Relaxed point defects in Nb4N3 (I4/mmm)

Each is one defect in a periodic cell, named by the atoms that it adds and removes. Nearby atoms may have rearranged, and its site needn't be the most stable one. Unless it was free, the lattice is the bulk crystal's, which may come from another functional.

Mo in place of one Nb atom (MoN30Nb39), relaxed in r2SCAN:
70
Lattice="-4.3971 0 8.6096 -8.7942 4.3971 0 -6.5956 -6.5956 -4.3048" pbc="T T T"
Nb -10.982 -4.394 -4.294
Nb -8.783 -4.391 -2.237
N -6.59 -4.397 -2.153
Nb -13.191 0.001 -2.245
N -10.992 0.005 -2.153
N -10.986 -4.399 -2.137
Nb -15.385 -2.196 -2.096
N -13.187 -2.192 -2.147
Nb -10.988 -2.196 -2.075
N -8.791 -2.197 -2.148
Nb -6.593 -2.2 -2.1
N -13.188 -4.396 0.004
Nb -10.99 -4.396 0.006
N -8.789 -4.395 -0.005
Nb -6.592 -4.395 0.007
Nb -17.585 -2.197 0.006
Nb -13.187 -2.196 0.005
Nb -8.792 -2.197 0.005
Nb -4.394 -2.196 0.001
N -13.189 0.003 -0.012
Nb -10.989 0.002 0.004
N -8.789 0.009 -0.002
Nb -6.59 0.004 0.004
N -4.39 0.003 -0.002
Nb -2.187 0.013 0.003
Nb -8.789 2.199 0.003
Nb -15.387 -2.202 2.069
Nb -10.991 -2.203 2.074
Nb -6.595 -2.19 2.068
N -15.391 0.002 2.149
Nb -10.99 2.207 2.065
Nb -6.595 2.206 2.071
Nb -13.177 -4.39 2.236
N -10.99 -4.398 2.188
Nb -8.804 -4.394 2.228
N -17.585 -2.193 2.161
N -13.188 -2.198 2.16
N -8.793 -2.198 2.16
N -4.395 -2.202 2.155
Nb -13.184 -0.003 2.223
N -10.988 0.002 2.159
Nb -8.789 -0.002 2.233
N -6.589 0.007 2.159
Nb -4.389 -0.005 2.231
N -2.192 0.008 2.158
N -8.791 2.199 2.156
N -10.988 -6.572 4.298
Mo -10.989 -4.395 4.326
Nb -17.593 -2.186 4.31
N -15.387 -2.196 4.302
Nb -13.179 -2.206 4.309
N -10.991 -2.217 4.295
Nb -8.799 -2.206 4.31
N -6.596 -2.198 4.301
Nb -15.396 0.001 4.3
Nb -10.989 0.005 4.309
Nb -6.591 0.001 4.312
Nb -13.189 2.201 4.308
N -10.99 2.194 4.301
Nb -8.79 2.199 4.31
Nb -13.189 -0.002 6.373
Nb -8.789 -0.004 6.372
Nb -4.393 0.002 6.381
N -8.793 -2.201 6.461
Nb -6.594 -2.191 6.536
N -10.988 0.002 6.462
N -6.59 0.009 6.465
N -13.189 2.198 6.461
Nb -10.989 2.206 6.534
N -8.786 2.195 6.467

Mo in place of one N atom (MoN29Nb40), relaxed in r2SCAN:
70
Lattice="-4.3971 0 8.6096 -8.7942 4.3971 0 -6.5956 -6.5956 -4.3048" pbc="T T T"
Nb -13.235 -0.054 -2.283
Nb -15.371 -2.189 -2.241
N -10.978 -4.428 -2.144
Nb -8.812 -4.402 -2.097
N -8.793 -2.194 -2.09
N -11.013 -0.017 -2.133
N -6.617 -4.368 -2.003
N -13.165 -2.244 -2.032
Nb -10.944 -2.211 -2.008
Nb -6.608 -2.127 -2.038
N -13.218 -4.391 0.044
Nb -11.007 -4.389 0.005
Nb -4.407 -2.214 -0.011
N -13.195 -0.006 -0.037
Nb -11.003 -0.014 0.001
N -8.785 0.003 -0.002
Nb -6.592 0.027 -0.022
N -4.398 -0.023 0.015
Nb -2.22 -0.036 -0.034
Nb -4.318 2.122 0.004
Nb -8.813 2.183 -0.042
N -8.795 -4.4 0.092
Nb -6.607 -4.416 0.086
Nb -13.187 -2.199 0.066
Nb -8.821 -2.205 0.059
Nb -10.973 2.228 2.033
Nb -15.406 -2.204 2.095
Nb -10.993 -2.186 2.051
Nb -6.611 -2.208 2.071
N -4.395 -2.229 2.089
N -6.601 -0.03 2.083
N -8.784 2.227 2.149
Nb -13.122 -4.404 2.243
N -10.973 -4.438 2.25
N -13.194 -2.218 2.216
N -8.803 -2.195 2.193
N -15.391 -0.008 2.218
Nb -13.195 -0.032 2.192
N -11.003 0.022 2.153
Nb -8.814 0.015 2.197
N -2.172 0.017 2.151
Nb -6.586 2.141 2.16
Nb -8.796 -4.411 2.287
N -17.663 -2.19 2.257
Nb -4.389 -0.024 2.259
Mo -10.538 -6.097 3.73
Nb -6.718 0.003 4.198
Nb -13.197 2.113 4.185
N -15.214 -2.216 4.328
Nb -8.797 -2.196 4.326
N -6.625 -2.236 4.282
Nb -13.182 -2.13 4.344
N -10.96 -1.988 4.279
Nb -15.396 -0.003 4.34
Nb -10.98 0.072 4.295
N -10.99 2.233 4.262
Nb -8.796 2.189 4.336
Nb -10.986 4.379 4.319
Nb -17.247 -2.467 4.527
Nb -11.19 -4.025 4.574
Nb -4.642 -0.254 5.957
Nb -13.195 -0.007 6.395
N -11.005 0.05 6.44
Nb -8.814 -0.014 6.378
N -6.693 0 6.381
N -13.186 2.11 6.377
N -8.806 -2.227 6.466
Nb -6.61 -2.205 6.542
Nb -10.99 2.239 6.518
N -8.766 2.188 6.475
